Relaxed structures from a DFT study of an NbOI2-type monolayer of NbOCl2; at +4% biaxial strain

They can include metastable forms, forms that only their symmetry keeps from distorting, and reference structures, such as a clean host or a free molecule. Many lattices were held, and may come from another functional.

A free-standing sheet (4 Cl, 2 Nb and 2 O atoms), relaxed in r2SCAN+rVV10:
8
Lattice="4.0202 0 0 0 6.9474 0 0 0 18" pbc="T T F"
Cl 0.051 0 7.078
Cl 0.051 3.474 7.383
Nb 0.051 1.507 9
O 2.061 1.531 9
Nb 0.051 5.44 9
O 2.061 5.416 9
Cl 0.051 3.474 10.617
Cl 0.051 0 10.922

A free-standing sheet (4 Cl, 2 Nb and 2 O atoms), relaxed in r2SCAN+rVV10:
8
Lattice="4.0202 0 0 0 6.9474 0 0 0 18" pbc="T T F"
Cl 0.004 0 7.116
Cl 3.991 3.474 7.423
Nb 0.232 1.507 9.033
O 2.007 1.54 9.033
Nb 0.232 5.44 9.033
O 2.007 5.407 9.033
Cl 3.991 3.474 10.643
Cl 0.004 0 10.949

A free-standing sheet (4 Cl, 2 Nb and 2 O atoms), relaxed in r2SCAN+rVV10:
8
Lattice="4.0202 0 0 0 6.9474 0 0 0 18" pbc="T T F"
Cl 0.051 0 7.074
Cl 0.051 3.474 7.397
O 2.087 1.503 9
Nb 3.865 1.499 9
Nb 0.257 5.448 9
O 2.036 5.444 9
Cl 0.051 3.474 10.603
Cl 0.051 0 10.926

A free-standing sheet (4 Cl, 2 Nb and 2 O atoms), relaxed in r2SCAN+rVV10 while held at one point of the path of reversal:
8
Lattice="4.0202 0 0 0 6.9474 0 0 0 18" pbc="T T F"
Cl 0.051 0 7.107
Cl 0.051 3.473 7.43
O 2.086 1.503 9.033
Nb 3.865 1.499 9.033
Nb 0.257 5.448 9.033
O 2.036 5.444 9.033
Cl 0.051 3.474 10.635
Cl 0.051 0 10.959

A free-standing sheet (4 Cl, 2 Nb and 2 O atoms), relaxed in r2SCAN:
8
Lattice="4.036 0 0 0 6.9809 0 0 0 18" pbc="T T F"
Cl 0.051 0 7.081
Cl 0.051 3.49 7.387
Nb 0.051 1.514 9
O 2.069 1.536 9
O 2.069 5.444 9
Nb 0.051 5.467 9
Cl 0.051 3.49 10.613
Cl 0.051 0 10.919

A free-standing sheet (4 Cl, 2 Nb and 2 O atoms), relaxed in r2SCAN:
8
Lattice="4.036 0 0 0 6.9809 0 0 0 18" pbc="T T F"
Cl 0.004 0 7.119
Cl 4.009 3.49 7.427
Nb 0.238 1.514 9.033
O 2.008 1.546 9.033
O 2.008 5.435 9.033
Nb 0.238 5.467 9.033
Cl 4.009 3.491 10.639
Cl 0.004 0 10.947

A free-standing sheet (4 Cl, 2 Nb and 2 O atoms), relaxed in r2SCAN:
8
Lattice="4.036 0 0 0 6.9809 0 0 0 18" pbc="T T F"
Cl 0.051 0 7.076
Cl 0.051 3.49 7.401
O 2.103 1.508 9
Nb 3.877 1.506 9
Nb 0.261 5.475 9
O 2.035 5.473 9
Cl 0.051 3.49 10.599
Cl 0.051 0 10.924

A free-standing sheet (4 Cl, 2 Nb and 2 O atoms), relaxed in r2SCAN while held at one point of the path of reversal:
8
Lattice="4.036 0 0 0 6.9809 0 0 0 18" pbc="T T F"
Cl 0.051 0 7.109
Cl 0.051 3.49 7.434
O 2.103 1.508 9.033
Nb 3.877 1.505 9.033
Nb 0.261 5.475 9.033
O 2.035 5.473 9.033
Cl 0.051 3.491 10.632
Cl 0.052 0 10.956

A free-standing sheet (4 Cl, 2 Nb and 2 O atoms), relaxed in PBEsol:
8
Lattice="4.0231 0 0 0 6.9164 0 0 0 18" pbc="T T F"
Cl 0.051 0 7.097
Cl 0.051 3.458 7.4
Nb 0.051 1.506 9
O 2.063 1.529 9
Nb 0.051 5.411 9
O 2.063 5.388 9
Cl 0.051 3.458 10.6
Cl 0.051 0 10.903

A free-standing sheet (4 Cl, 2 Nb and 2 O atoms), relaxed in PBEsol:
8
Lattice="4.0231 0 0 0 6.9164 0 0 0 18" pbc="T T F"
Cl 0.006 0 7.137
Cl 3.991 3.458 7.44
Nb 0.232 1.507 9.033
O 2.011 1.539 9.033
Nb 0.232 5.409 9.033
O 2.011 5.377 9.033
Cl 3.991 3.458 10.625
Cl 0.005 0 10.929

A free-standing sheet (4 Cl, 2 Nb and 2 O atoms), relaxed in PBEsol:
8
Lattice="4.0231 0 0 0 6.9164 0 0 0 18" pbc="T T F"
Cl 0.051 0 7.094
Cl 0.051 3.458 7.416
O 2.084 1.5 9
Nb 3.866 1.498 9
Nb 0.26 5.419 9
O 2.042 5.416 9
Cl 0.051 3.458 10.584
Cl 0.051 0 10.906

A free-standing sheet (4 Cl, 2 Nb and 2 O atoms), relaxed in PBEsol while held at one point of the path of reversal:
8
Lattice="4.0231 0 0 0 6.9164 0 0 0 18" pbc="T T F"
Cl 0.051 0 7.127
Cl 0.051 3.458 7.449
O 2.084 1.501 9.033
Nb 3.866 1.498 9.033
Nb 0.26 5.418 9.033
O 2.042 5.416 9.033
Cl 0.051 3.459 10.617
Cl 0.051 0 10.939

A free-standing sheet (4 Cl, 2 Nb and 2 O atoms), relaxed in LDA:
8
Lattice="3.9739 0 0 0 6.854 0 0 0 18" pbc="T T F"
Cl 0.051 0 7.106
Cl 0.051 3.427 7.407
Nb 0.051 1.495 9
O 2.038 1.518 9
O 2.038 5.336 9
Nb 0.051 5.359 9
Cl 0.051 3.427 10.593
Cl 0.051 0 10.894

A free-standing sheet (4 Cl, 2 Nb and 2 O atoms), relaxed in LDA:
8
Lattice="3.9739 0 0 0 6.854 0 0 0 18" pbc="T T F"
Cl 0.005 0 7.146
Cl 3.941 3.427 7.449
Nb 0.212 1.496 9.033
O 2.004 1.526 9.033
O 2.004 5.328 9.033
Nb 0.213 5.358 9.033
Cl 3.942 3.427 10.617
Cl 0.005 0 10.92

A free-standing sheet (4 Cl, 2 Nb and 2 O atoms), relaxed in LDA:
8
Lattice="3.9739 0 0 0 6.854 0 0 0 18" pbc="T T F"
Cl 0.051 0 7.104
Cl 0.051 3.427 7.423
O 2.036 1.492 9
Nb 3.831 1.487 9
Nb 0.244 5.367 9
O 2.039 5.362 9
Cl 0.051 3.427 10.577
Cl 0.051 0 10.896

A free-standing sheet (4 Cl, 2 Nb and 2 O atoms), relaxed in LDA while held at one point of the path of reversal:
8
Lattice="3.9739 0 0 0 6.854 0 0 0 18" pbc="T T F"
Cl 0.051 0 7.137
Cl 0.05 3.427 7.456
O 2.035 1.492 9.032
Nb 3.831 1.488 9.033
Nb 0.244 5.367 9.033
O 2.04 5.362 9.033
Cl 0.051 3.427 10.609
Cl 0.05 0 10.928
